Relaxed structures: Fm-3m Pd(111) on F-43m CdS(111)A

9 cells of Pd(111) on 4 of CdS(111)A, with [1-10] along [10-1]; the film is strained by +0.3% and +0.3% in the plane and −0.1% along its normal. The learned potential PET-MAD placed the film on the substrate, for up to three pairs of terminations. DFT then relaxed up to 6 Å on each side of the interface, with the rest of the substrate held and the rest of the film rigid, and the same atoms of each slab alone.

The interface (Cd28Pd54S28), relaxed in r2SCAN+rVV10:
110
Lattice="8.2902 0 0 -4.1451 7.1795 0 0 0 50.4" pbc="T T F"
S 4.142 2.344 7.697
S -2.031 6.013 7.7
S 2.023 6.007 7.698
Cd 4.143 0.003 8.651
Cd 2.458 3.814 8.693
Cd 5.827 3.816 8.687
Cd 4.139 6.735 8.689
S -0.002 0.014 11.18
S 4.142 0 11.216
S -2.066 3.585 11.18
S 2.059 3.585 11.183
Cd 2.086 1.189 12.022
Cd 6.199 1.188 12.021
Cd -0.005 4.804 12.022
Cd 4.142 4.788 12.04
S 2.072 1.197 14.563
S 6.218 1.197 14.563
S 0 4.786 14.563
S 4.145 4.786 14.563
Cd 0 2.393 15.409
Cd 4.145 2.393 15.409
Cd -2.073 5.983 15.409
Cd 2.072 5.983 15.409
S 0 2.393 17.948
S 4.145 2.393 17.948
S -2.073 5.983 17.948
S 2.072 5.983 17.948
Cd 0 0 18.794
Cd 4.145 0 18.794
Cd -2.073 3.59 18.794
Cd 2.072 3.59 18.794
S 0 0 21.332
S 4.145 0 21.332
S -2.073 3.59 21.332
S 2.072 3.59 21.332
Cd 2.072 1.197 22.178
Cd 6.218 1.197 22.178
Cd 0 4.786 22.178
Cd 4.145 4.786 22.178
S 2.072 1.197 24.717
S 6.218 1.197 24.717
S 0 4.786 24.717
S 4.145 4.786 24.717
Cd 4.147 2.393 25.436
Cd 0.002 2.39 25.581
Cd -2.072 5.983 25.579
Cd 2.076 5.983 25.583
S 4.14 2.384 27.971
S -0.007 2.349 28.101
S -2.116 6.002 28.097
S 2.101 5.993 28.105
Cd 4.141 0.099 28.989
Cd 2.165 3.523 28.995
Cd 6.116 3.535 28.98
Cd 4.14 7.174 29.127
S -0.004 4.77 30.267
Pd 2.769 1.582 31.413
Pd 5.513 1.582 31.405
Pd 4.142 3.958 31.412
Pd -0.007 1.562 31.49
Pd -2.772 6.365 31.499
Pd 2.771 6.372 31.487
Pd -1.487 3.913 31.645
Pd -0.006 6.479 31.648
Pd 1.476 3.912 31.656
Pd 1.371 0.791 33.755
Pd 4.128 0.813 33.788
Pd 6.884 0.788 33.753
Pd -0.019 3.168 33.847
Pd 2.77 3.164 33.795
Pd 5.486 3.164 33.787
Pd 1.373 5.577 33.847
Pd 4.125 5.563 33.755
Pd -1.412 5.578 33.851
Pd 1.371 2.372 36.033
Pd 6.885 2.37 36.035
Pd 2.755 4.769 36.033
Pd 5.503 4.767 36.037
Pd -1.398 7.173 36.037
Pd 1.369 7.174 36.036
Pd 4.131 7.163 36.009
Pd 4.131 2.377 36.065
Pd -0.017 4.771 36.064
Pd 0.014 1.562 38.268
Pd 2.778 1.562 38.268
Pd 5.541 1.562 38.268
Pd -1.367 3.955 38.268
Pd 1.396 3.955 38.268
Pd 4.159 3.955 38.268
Pd -2.749 6.348 38.268
Pd 0.014 6.348 38.268
Pd 2.778 6.348 38.268
Pd 1.397 0.761 40.489
Pd 4.16 0.761 40.489
Pd 6.924 0.761 40.489
Pd 0.015 3.154 40.489
Pd 2.778 3.154 40.489
Pd 5.542 3.154 40.489
Pd -1.367 5.547 40.489
Pd 1.397 5.547 40.489
Pd 4.16 5.547 40.489
Pd 1.399 2.359 42.739
Pd 4.162 2.359 42.739
Pd 6.925 2.359 42.739
Pd 0.017 4.752 42.739
Pd 2.78 4.752 42.739
Pd 5.544 4.752 42.739
Pd -1.365 7.145 42.739
Pd 1.399 7.145 42.739
Pd 4.162 7.145 42.739

The strained slab of Fm-3m Pd(111) alone (Pd54), relaxed in r2SCAN+rVV10:
54
Lattice="8.2902 0 0 -4.1451 7.1795 0 0 0 25.6" pbc="T T F"
Pd -0.009 1.586 7.223
Pd 2.752 1.584 7.223
Pd 5.517 1.587 7.222
Pd -1.393 3.979 7.222
Pd 1.371 3.981 7.222
Pd 4.134 3.977 7.223
Pd -2.774 6.372 7.223
Pd -0.009 6.374 7.223
Pd 2.754 6.371 7.221
Pd 1.365 0.78 9.473
Pd 4.129 0.784 9.472
Pd 6.892 0.78 9.47
Pd -0.017 3.173 9.472
Pd 2.745 3.174 9.471
Pd 5.51 3.175 9.473
Pd -1.395 5.569 9.471
Pd 1.366 5.567 9.473
Pd 4.13 5.567 9.471
Pd 1.364 2.373 11.69
Pd 4.127 2.374 11.69
Pd 6.89 2.373 11.688
Pd -0.017 4.765 11.688
Pd 2.746 4.766 11.689
Pd 5.511 4.767 11.689
Pd -1.399 7.16 11.691
Pd 1.363 7.16 11.689
Pd 4.126 7.16 11.687
Pd -0.017 1.575 13.908
Pd 2.747 1.575 13.908
Pd 5.51 1.575 13.908
Pd -1.398 3.968 13.908
Pd 1.365 3.968 13.908
Pd 4.129 3.968 13.908
Pd -2.78 6.361 13.908
Pd -0.016 6.361 13.908
Pd 2.747 6.361 13.908
Pd 1.366 0.774 16.13
Pd 4.13 0.774 16.13
Pd 6.893 0.774 16.13
Pd -0.016 3.167 16.13
Pd 2.748 3.167 16.13
Pd 5.511 3.167 16.13
Pd -1.397 5.561 16.13
Pd 1.366 5.561 16.13
Pd 4.129 5.561 16.13
Pd 1.368 2.372 18.379
Pd 4.131 2.372 18.379
Pd 6.895 2.372 18.379
Pd -0.014 4.765 18.379
Pd 2.75 4.765 18.379
Pd 5.513 4.765 18.379
Pd -1.395 7.159 18.379
Pd 1.368 7.159 18.379
Pd 4.131 7.159 18.379

The interface (Cd28Pd54S28), relaxed in r2SCAN+rVV10:
110
Lattice="8.2902 0 0 -4.1451 7.1795 0 0 0 48" pbc="T T F"
Cd 2.065 1.183 6.593
S 2.071 5.982 7.404
S 0.082 2.341 7.577
S 4.054 2.338 7.562
S -2.074 6.072 7.581
Cd 6.213 3.579 8.209
Cd 2.073 3.782 8.512
Cd 0.167 7.077 8.519
Cd 3.974 7.077 8.522
S -2.073 3.59 10.823
S 2.073 3.593 11.023
S 0.003 7.178 11.026
S 4.143 7.176 11.028
Cd 2.072 1.197 11.805
Cd 6.218 1.197 11.805
Cd 0 4.786 11.805
Cd 4.145 4.786 11.805
S 2.072 1.197 14.343
S 6.218 1.197 14.343
S 0 4.786 14.343
S 4.145 4.786 14.343
Cd 0 2.393 15.189
Cd 4.145 2.393 15.189
Cd -2.073 5.983 15.189
Cd 2.072 5.983 15.189
S 0 2.393 17.728
S 4.145 2.393 17.728
S -2.073 5.983 17.728
S 2.072 5.983 17.728
Cd 0 0 18.574
Cd 4.145 0 18.574
Cd -2.073 3.59 18.574
Cd 2.072 3.59 18.574
S 0 0 21.112
S 4.145 0 21.112
S -2.073 3.59 21.112
S 2.072 3.59 21.112
Cd 2.072 1.197 21.958
Cd 6.218 1.197 21.958
Cd 0 4.786 21.958
Cd 4.145 4.786 21.958
S 2.005 1.188 24.476
S 6.198 1.174 24.468
S 0.007 4.744 24.526
S 4.188 4.78 24.456
Cd 4.106 2.369 25.186
Cd -2.057 5.99 25.35
Cd 2.111 5.953 25.281
Cd -0.053 2.326 25.432
S 3.985 2.466 27.73
S 2.545 6.288 27.775
S -2.223 6.348 27.881
S -0.106 2.318 27.989
Cd -2.185 3.818 27.959
Cd 1.826 3.917 28.052
Cd 0.191 7.081 28.159
Pd 0.302 0.629 30.215
Pd 4.423 2.994 30.165
Pd 3.053 5.446 30.157
Pd -2.426 5.464 30.18
Pd -1.016 3.002 30.274
Pd 3.043 0.654 30.432
Pd 5.843 0.652 30.372
Pd 0.316 5.395 30.385
Pd 1.691 2.997 30.516
Pd 5.844 3.838 32.424
Pd 3.113 3.862 32.533
Pd 4.465 6.233 32.473
Pd 1.675 1.409 32.649
Pd 7.24 1.439 32.577
Pd 4.459 1.46 32.578
Pd 0.297 3.826 32.638
Pd -1.075 6.21 32.594
Pd 1.712 6.216 32.583
Pd 4.463 4.638 34.736
Pd 0.297 2.24 34.825
Pd 3.074 2.258 34.799
Pd 5.832 2.259 34.767
Pd -1.094 4.631 34.789
Pd 1.695 4.636 34.805
Pd -2.467 7.017 34.806
Pd 0.306 7.036 34.805
Pd 3.079 7.024 34.789
Pd 0.269 0.67 37.02
Pd 3.032 0.67 37.02
Pd 5.796 0.67 37.02
Pd -1.113 3.063 37.02
Pd 1.651 3.063 37.02
Pd 4.414 3.063 37.02
Pd -2.494 5.456 37.02
Pd 0.269 5.456 37.02
Pd 3.032 5.456 37.02
Pd 1.654 1.467 39.241
Pd 4.417 1.467 39.241
Pd 7.18 1.467 39.241
Pd 0.272 3.86 39.241
Pd 3.035 3.86 39.241
Pd 5.799 3.86 39.241
Pd -1.11 6.253 39.241
Pd 1.654 6.253 39.241
Pd 4.417 6.253 39.241
Pd 0.271 2.268 41.49
Pd 3.034 2.268 41.49
Pd 5.797 2.268 41.49
Pd -1.111 4.661 41.49
Pd 1.652 4.661 41.49
Pd 4.416 4.661 41.49
Pd -2.493 7.054 41.49
Pd 0.27 7.054 41.49
Pd 3.034 7.054 41.49
